Relaxed surfaces of TlHf2S4 (Pnma)

Miller indices refer to the conventional cell with roughly a = 11.8 Å, b = 3.6 Å, c = 14.0 Å. A slab's termination, or an adsorbate's site, needn't be the most stable one. Unless it was free, the lattice is the bulk crystal's, which may come from another functional.

A (100) slab (8 Hf, 16 S and 4 Tl atoms), relaxed in r2SCAN:
28
Lattice="3.6242 0 0 0 14.0905 0 0 0 26.7677" pbc="T T F"
Tl 0.906 4.41 7.487
S 2.718 2.007 7.98
S 2.718 6.817 8.962
S 0.906 13.016 9.216
Hf 0.906 1.405 9.607
Hf 0.906 8.33 9.893
S 2.718 10.089 10.126
S 0.906 4.011 10.566
Hf 2.718 12.639 10.968
Hf 2.718 5.673 11.291
S 2.718 1.023 11.371
S 0.906 7.344 12.06
S 0.906 12.223 12.764
Tl 0.906 2.604 13.408
Tl 2.718 9.649 13.36
S 2.718 5.178 14.004
S 2.718 0.299 14.707
S 0.906 8.068 15.397
Hf 0.906 12.718 15.477
Hf 0.906 5.594 15.8
S 2.718 11.056 16.202
S 0.906 3.044 16.642
Hf 2.718 1.285 16.874
Hf 2.718 8.45 17.161
S 2.718 5.97 17.552
S 0.906 13.862 17.806
S 0.906 9.052 18.788
Tl 2.718 11.455 19.28

A (001) slab (8 Hf, 16 S and 4 Tl atoms), relaxed in r2SCAN:
28
Lattice="3.6242 0 0 0 12.0419 0 0 0 28.1548" pbc="T T F"
S 0.906 6.461 7.553
Tl 0.906 3.384 7.963
S 2.718 9.572 8.658
Hf 2.718 6.996 9.129
S 2.718 0.927 9.337
Hf 0.906 11.177 9.405
S 2.718 4.615 10.15
S 0.906 7.422 10.946
S 0.906 10.943 11.777
Hf 2.718 0.709 11.883
Hf 0.906 5.099 11.926
S 0.906 2.466 12.315
Tl 2.718 8.81 13.156
S 2.718 5.676 13.609
S 2.718 11.697 14.546
Tl 2.718 2.789 14.999
S 0.906 8.487 15.84
Hf 0.906 11.12 16.229
Hf 2.718 6.73 16.272
S 0.906 4.922 16.378
S 0.906 1.401 17.208
S 2.718 10.636 18.005
Hf 0.906 5.156 18.75
S 2.718 6.948 18.818
Hf 2.718 0.975 19.026
S 2.718 3.551 19.497
Tl 0.906 9.405 20.192
S 0.906 0.44 20.602

A (101) slab (16 Hf, 32 S and 8 Tl atoms), relaxed in r2SCAN with the first 31 atoms held:
56
Lattice="3.6242 0 0 0 18.5351 0 0 0 34.0103" pbc="T T F"
Hf 2.718 17.949 11.977
S 2.718 9.137 12.069
S 2.718 15.295 12.904
S 0.906 6.44 13.387
S 0.906 0.218 13.606
Hf 0.906 13.632 13.551
S 2.718 3.267 13.818
S 2.718 11.983 14.289
Tl 0.906 9.375 14.601
Hf 2.718 5.542 14.928
Hf 0.906 2.281 15.331
Tl 2.718 16.983 15.659
S 0.906 14.375 15.971
S 0.906 4.556 16.442
S 2.718 7.606 16.654
Hf 2.718 12.726 16.709
S 2.718 1.383 16.873
S 0.906 11.063 17.356
S 0.906 17.221 18.19
Hf 0.906 8.41 18.283
Tl 2.718 3.841 18.97
S 2.718 14.109 19.016
Hf 2.718 0.054 19.35
S 0.906 6.305 19.599
S 2.718 9.342 19.815
Hf 0.906 15.592 20.064
S 0.906 1.537 20.398
Tl 0.906 11.805 20.445
Hf 2.718 7.237 21.132
S 2.718 16.961 21.224
S 2.718 4.584 22.058
S 2.718 18.216 7.445
Hf 0.906 0.194 8.988
S 0.906 9.595 9.013
Tl 2.718 14.615 9.543
S 2.718 6.326 9.96
Hf 2.718 10.743 10.343
S 2.718 1.384 10.421
S 0.906 16.83 10.473
Hf 0.906 7.771 10.826
S 0.906 12.383 11.148
Tl 0.906 3.999 11.213
S 0.906 14.23 22.431
Hf 0.906 2.914 22.657
S 0.906 7.976 22.822
S 2.718 10.947 22.84
S 2.718 1.15 23.301
Hf 2.718 13.118 23.819
Tl 0.906 16.888 24.29
Hf 0.906 10.077 24.515
Tl 2.718 6.354 24.883
S 0.906 3.631 25.145
S 0.906 12.517 25.475
Hf 2.718 1.847 25.585
S 2.718 9.236 25.925
S 0.906 0.549 26.624
